Relaxed structures from a DFT study of CH3C(CH2)OH adsorbed on Al-terminated RuAl(100)

They can include metastable forms and reference structures, such as a clean host or a free molecule. Learned potentials proposed many of the starting structures, and made any amorphous part.

A slab (Al48C3H6ORu36), relaxed in rev-vdW-DF2 with the first 48 atoms held:
94
Lattice="10.7907 0 0 -4.1503 9.9606 0 0 0 25" pbc="T T F"
Al 0 0 6
Al 4.15 0.83 6
Al 8.3 1.66 6
Al 1.66 2.49 6
Al 5.81 3.32 6
Al -0.83 4.15 6
Al 3.32 4.98 6
Al 7.471 5.81 6
Al 0.83 6.64 6
Al 4.98 7.471 6
Al -1.66 8.3 6
Al 2.49 9.131 6
Ru 2.075 0.415 7.496
Ru 6.225 1.245 7.496
Ru -0.415 2.075 7.496
Ru 3.735 2.905 7.496
Ru 7.886 3.735 7.496
Ru 1.245 4.565 7.496
Ru 5.395 5.395 7.496
Ru -1.245 6.225 7.496
Ru 2.905 7.056 7.496
Ru 7.055 7.886 7.496
Ru 0.415 8.716 7.496
Ru 4.565 9.546 7.496
Al 0 0 8.993
Al 4.15 0.83 8.993
Al 8.3 1.66 8.993
Al 1.66 2.49 8.993
Al 5.81 3.32 8.993
Al -0.83 4.15 8.993
Al 3.32 4.98 8.993
Al 7.471 5.81 8.993
Al 0.83 6.64 8.993
Al 4.98 7.471 8.993
Al -1.66 8.3 8.993
Al 2.49 9.131 8.993
Ru 2.075 0.415 10.489
Ru 6.225 1.245 10.489
Ru -0.415 2.075 10.489
Ru 3.735 2.905 10.489
Ru 7.886 3.735 10.489
Ru 1.245 4.565 10.489
Ru 5.395 5.395 10.489
Ru -1.245 6.225 10.489
Ru 2.905 7.056 10.489
Ru 7.055 7.886 10.489
Ru 0.415 8.716 10.489
Ru 4.565 9.546 10.489
Al -0.004 0.013 11.975
Al 4.162 0.807 11.958
Al 8.315 1.672 11.992
Al 1.632 2.487 11.981
Al 5.84 3.318 11.977
Al -0.842 4.141 11.99
Al 3.31 5.007 11.98
Al 7.47 5.798 11.976
Al 0.833 6.628 11.973
Al 4.975 7.469 11.971
Al -1.661 8.308 11.968
Al 2.493 9.135 11.977
Ru 3.73 2.909 13.403
Ru 2.068 0.441 13.528
Ru 1.265 4.542 13.529
Ru 5.379 5.376 13.518
Ru -1.254 6.23 13.527
Ru 2.908 7.047 13.545
Ru 7.056 7.891 13.513
Ru 0.419 8.698 13.513
Ru 4.57 9.548 13.526
Ru 6.231 1.265 13.566
Ru -0.374 2.086 13.585
Ru 7.858 3.729 13.585
Al 4.138 0.84 14.728
Al 0.009 0.001 14.811
Al 8.325 1.662 14.818
Al -0.816 4.162 14.799
Al 7.439 5.814 14.793
Al 0.837 6.606 14.79
Al 4.985 7.453 14.784
Al -1.659 8.324 14.784
Al 2.488 9.127 14.792
Al 5.697 3.329 14.922
Al 3.318 4.966 14.951
Al 1.775 2.523 15.058
O 4.922 3.478 16.723
C 3.526 4.141 16.833
C 2.459 3.033 16.939
H 4.993 2.754 17.38
H 2.837 2.178 17.545
H 1.616 3.45 17.521
H 4.437 5.771 17.951
C 3.623 5.035 18.052
H 2.678 5.589 18.172
H 3.787 4.458 18.984

A slab (Al48C3H6ORu36), relaxed in rev-vdW-DF2 with the first 48 atoms held:
94
Lattice="10.7907 0 0 -4.1503 9.9606 0 0 0 25" pbc="T T F"
Al 0 0 6
Al 4.15 0.83 6
Al 8.3 1.66 6
Al 1.66 2.49 6
Al 5.81 3.32 6
Al -0.83 4.15 6
Al 3.32 4.98 6
Al 7.471 5.81 6
Al 0.83 6.64 6
Al 4.98 7.471 6
Al -1.66 8.3 6
Al 2.49 9.131 6
Ru 2.075 0.415 7.496
Ru 6.225 1.245 7.496
Ru -0.415 2.075 7.496
Ru 3.735 2.905 7.496
Ru 7.886 3.735 7.496
Ru 1.245 4.565 7.496
Ru 5.395 5.395 7.496
Ru -1.245 6.225 7.496
Ru 2.905 7.056 7.496
Ru 7.055 7.886 7.496
Ru 0.415 8.716 7.496
Ru 4.565 9.546 7.496
Al 0 0 8.993
Al 4.15 0.83 8.993
Al 8.3 1.66 8.993
Al 1.66 2.49 8.993
Al 5.81 3.32 8.993
Al -0.83 4.15 8.993
Al 3.32 4.98 8.993
Al 7.471 5.81 8.993
Al 0.83 6.64 8.993
Al 4.98 7.471 8.993
Al -1.66 8.3 8.993
Al 2.49 9.131 8.993
Ru 2.075 0.415 10.489
Ru 6.225 1.245 10.489
Ru -0.415 2.075 10.489
Ru 3.735 2.905 10.489
Ru 7.886 3.735 10.489
Ru 1.245 4.565 10.489
Ru 5.395 5.395 10.489
Ru -1.245 6.225 10.489
Ru 2.905 7.056 10.489
Ru 7.055 7.886 10.489
Ru 0.415 8.716 10.489
Ru 4.565 9.546 10.489
Al 4.155 0.798 11.948
Al 0.001 0.015 11.983
Al 8.335 1.68 11.995
Al 1.621 2.476 11.976
Al 5.855 3.334 11.977
Al -0.86 4.133 11.998
Al 3.313 5.028 11.964
Al 7.463 5.793 11.988
Al 0.828 6.625 11.966
Al 4.984 7.457 11.977
Al -1.667 8.309 11.97
Al 2.496 9.138 11.964
Ru 3.737 2.924 13.348
Ru 6.237 1.268 13.51
Ru 1.251 4.533 13.519
Ru -1.26 6.222 13.528
Ru 2.901 7.072 13.527
Ru 7.055 7.886 13.524
Ru 0.417 8.696 13.502
Ru 4.575 9.548 13.526
Ru 2.077 0.45 13.562
Ru -0.358 2.09 13.62
Ru 7.834 3.718 13.623
Ru 5.376 5.349 13.576
Al 4.172 0.837 14.702
Al 8.31 1.651 14.821
Al -0.827 4.161 14.817
Al 3.283 5.009 14.843
Al 7.443 5.81 14.819
Al 0.829 6.614 14.769
Al 4.977 7.453 14.786
Al -1.654 8.315 14.785
Al 2.481 9.154 14.778
Al -4.139 9.956 14.823
Al 1.881 2.546 15.04
Al 5.61 3.242 15.059
O 3.018 4.639 16.717
C 4.528 2.757 16.828
C 3.022 3.1 16.831
H 4.638 1.66 16.995
H 3.699 4.987 17.333
H 4.978 3.189 17.757
C 2.334 2.791 18.148
H 1.298 3.167 18.164
H 2.298 1.699 18.289
H 2.875 3.219 19.016
